Relaxed structures: R-3c Al6Ge5(10-11) on Pbcn CaNb2O6(100)

1 cell of Al6Ge5(10-11) on 2 of CaNb2O6(100), with [1-10-1] along [01-1]; the film is strained by +2.3% and +0.5% in the plane and −1.2% along its normal. The learned potential PET-MAD placed the film on the substrate, for up to three pairs of terminations. DFT then relaxed up to 6 Å on each side of the interface, with the rest of the substrate held and the rest of the film rigid, and the same atoms of each slab alone.

The interface (36 Al, 12 Ca, 30 Ge, 24 Nb and 72 O atoms), relaxed in r2SCAN+rVV10:
174
Lattice="5.2063 5.7365 0 -5.2063 5.7365 0 0 0 60.48" pbc="T T F"
Ca -1.227 4.185 7.928
Ca -1.227 9.922 7.928
O -2.04 2.338 8.713
O -2.04 8.075 8.713
O -0.143 0.301 8.918
O 0.584 3.453 8.851
O -0.143 6.037 8.918
O 0.584 9.189 8.851
O -2.656 5.35 9.016
O 2.55 5.35 9.016
Nb -1.558 6.853 9.906
Nb 3.648 6.853 9.906
Nb -4.157 4.713 10.017
Nb 1.05 4.713 10.017
O -0.654 4.96 11.15
O -3.269 6.572 11.1
O 1.937 6.572 11.1
O -0.654 10.697 11.15
O -0.654 2.091 11.326
O -0.654 7.827 11.326
O -3.252 3.67 11.373
O 1.954 3.67 11.373
Nb 1.037 1.8 12.516
Nb -1.561 3.944 12.52
Nb 1.037 7.537 12.516
Nb -1.561 9.68 12.52
O -0.059 3.258 13.508
O -2.663 8.215 13.508
O 2.544 8.215 13.508
O -0.059 8.994 13.508
O 0.49 0.541 13.66
O -2.113 5.195 13.66
O 3.093 5.195 13.66
O 0.49 6.278 13.66
Ca -3.905 4.449 14.989
Ca 1.302 4.449 14.989
Ca -1.302 7.024 14.989
Ca 3.905 7.024 14.989
O -0.49 5.195 16.318
O -3.093 6.278 16.318
O 2.113 6.278 16.318
O -0.49 10.932 16.318
O 0.059 2.479 16.47
O -2.544 3.258 16.47
O 2.663 3.258 16.47
O 0.059 8.215 16.47
Nb 1.562 1.794 17.461
Nb -1.041 3.943 17.461
Nb 1.562 7.531 17.461
Nb -1.041 9.679 17.461
O 0.647 3.659 18.625
O -1.956 7.814 18.625
O 3.25 7.814 18.625
O 0.647 9.396 18.625
O 0.647 0.791 18.843
O -1.956 4.945 18.843
O 3.25 4.945 18.843
O 0.647 6.528 18.843
Nb -3.644 4.662 20.007
Nb 1.562 4.662 20.007
Nb -1.041 6.811 20.007
Nb 4.165 6.811 20.007
O 0.059 5.347 20.998
O -2.544 6.126 20.998
O 2.663 6.126 20.998
O 0.059 11.084 20.998
O -0.49 2.327 21.151
O -3.093 3.41 21.151
O 2.113 3.41 21.151
O -0.49 8.063 21.151
Ca 1.302 1.581 22.479
Ca -1.302 4.156 22.479
Ca 1.302 7.317 22.479
Ca -1.302 9.892 22.479
O 0.49 3.41 23.808
O -2.113 8.063 23.808
O 3.093 8.063 23.808
O 0.49 9.146 23.808
O -0.059 0.39 23.96
O -2.663 5.347 23.96
O 2.544 5.347 23.96
O -0.059 6.126 23.96
Nb -4.158 4.663 24.947
Nb 3.634 6.785 24.928
Nb 1.017 4.66 24.958
Nb -1.566 6.818 24.957
O -0.686 4.93 26.095
O -3.274 6.535 26.098
O 1.941 6.516 26.142
O -0.659 10.722 26.116
O -3.26 3.623 26.322
O 1.967 3.625 26.322
O -0.606 7.834 26.291
O -0.698 2.094 26.386
Nb 1.02 1.791 27.496
Nb -1.471 3.825 27.498
Nb 1.099 7.637 27.454
Nb -1.585 9.7 27.473
O 0.152 3.435 28.406
O -2.432 7.962 28.419
O -0.01 9.11 28.395
O 2.556 8.257 28.48
O -2.087 5.202 28.613
O -4.691 6.284 28.609
O 2.917 5.073 28.655
O 0.26 6.482 28.693
Al -1.431 6.736 29.264
Ca -3.962 4.492 29.823
Ca 1.188 4.805 30.053
Al 0.302 2.272 31.677
Ge -1.3 6.314 31.723
Ge -1.867 3.72 31.773
Ge -0.202 11.198 32.232
Al 3.091 6.983 32.869
Ge 0.609 7.089 33.142
Al -3.2 6.629 33.302
Al 1.271 9.534 33.571
Ge 1.599 3.422 33.745
Al -0.98 3.317 34.165
Al 3.728 4.725 34.434
Al 0.335 5.448 35.01
Ge -2.4 5.147 35.256
Ge 3.373 7.053 35.525
Al -2.957 7.71 35.865
Ge -0.76 8.925 36.301
Al 1.367 7.668 36.916
Ge 0.134 1.431 37.125
Ge 0.784 5.171 37.468
Al -1.863 5.365 37.675
Al 0.105 10.601 38.099
Al 2.763 3.761 38.306
Al -0.473 3.25 38.726
Ge -3.123 3.451 38.934
Ge -2.484 7.189 39.267
Al 1.495 6.694 39.496
Ge 3.687 5.476 40.064
Al 0.677 0.95 40.631
Ge -0.552 7.199 40.849
Ge 0.103 3.452 41.191
Al -2.535 3.239 41.398
Al -0.569 9.502 41.814
Al 2.082 4.853 42.032
Al -1.156 5.377 42.447
Ge -3.794 5.165 42.652
Ge 2.053 7.156 42.994
Al 0.835 1.929 43.209
Ge -2.176 8.874 43.787
Al 0.017 7.668 44.358
Ge -1.216 1.431 44.567
Ge -0.565 5.171 44.91
Al -3.213 5.365 45.117
Al 3.962 4.864 45.541
Al 1.413 3.761 45.749
Al -1.823 3.25 46.168
Ge 0.734 9.187 46.376
Ge -3.833 7.189 46.71
Al 0.145 6.694 46.939
Ge 2.337 5.476 47.506
Al -0.746 0.991 47.838
Ge -1.89 7.164 48.379
Ge -1.187 3.674 48.523
Al 1.423 8.963 48.82
Al 3.147 3.767 49.344
Al 0.721 4.93 49.71
Ge -0.009 10.898 49.825
Al -2.597 5.346 50.057
Al -0.444 1.997 50.233
Ge 1.164 7.245 50.657
Al -1.297 7.559 51.193
Ge 1.541 3.136 51.466
Al -4.745 6.174 52.112
Al -0.893 3.792 52.22
Ge 3.243 7.279 52.284
Ge -2.287 5.78 52.609

The strained slab of R-3c Al6Ge5(10-11) alone (36 Al and 30 Ge atoms), relaxed in r2SCAN+rVV10:
66
Lattice="5.2063 5.7365 0 -5.2063 5.7365 0 0 0 34.56" pbc="T T F"
Ge -1.363 2.881 6.597
Al -2.736 4.854 6.901
Ge -1.69 7.102 6.886
Al 1.089 2.514 7.093
Ge 0.044 11.283 7.661
Al 2.815 6.821 7.917
Ge 0.366 7.175 8.544
Al -3.207 6.686 8.924
Al -1.051 3.302 9.153
Ge 1.53 3.513 9.351
Al 0.855 9.512 9.441
Al 3.601 4.902 9.775
Al 0.15 5.433 10.369
Ge -2.442 5.034 10.648
Ge 3.398 7.216 10.789
Al -2.92 7.69 11.329
Ge -0.736 8.953 11.637
Al 1.372 7.677 12.275
Ge 0.139 1.44 12.484
Ge 0.79 5.18 12.827
Al -1.858 5.375 13.034
Al 0.111 10.611 13.458
Al 2.768 3.771 13.665
Al -0.468 3.26 14.085
Ge -3.118 3.46 14.293
Ge -2.478 7.199 14.627
Al 1.5 6.704 14.856
Ge 3.692 5.485 15.423
Al 0.683 0.96 15.99
Ge -0.547 7.208 16.208
Ge 0.108 3.462 16.55
Al -2.53 3.249 16.757
Al -0.564 9.512 17.173
Al 2.087 4.862 17.392
Al -1.151 5.387 17.806
Ge -3.789 5.174 18.011
Ge 2.058 7.166 18.353
Al 0.84 1.939 18.569
Ge -2.171 8.884 19.146
Al 0.022 7.677 19.718
Ge -1.211 1.44 19.926
Ge -0.56 5.18 20.27
Al -3.208 5.375 20.476
Al 3.967 4.874 20.901
Al 1.418 3.771 21.108
Al -1.818 3.26 21.527
Ge 0.739 9.197 21.735
Ge -3.828 7.199 22.069
Al 0.15 6.704 22.298
Ge 2.342 5.485 22.865
Al -0.74 1 23.197
Ge -1.885 7.174 23.738
Ge -1.182 3.683 23.882
Al 1.429 8.973 24.18
Al 3.153 3.776 24.704
Al 0.726 4.939 25.069
Ge -0.004 10.907 25.184
Al -2.591 5.356 25.416
Al -0.439 2.006 25.592
Ge 1.169 7.254 26.016
Al -1.292 7.569 26.552
Ge 1.546 3.145 26.825
Al -4.739 6.184 27.471
Al -0.888 3.802 27.579
Ge 3.248 7.289 27.644
Ge -2.281 5.79 27.968
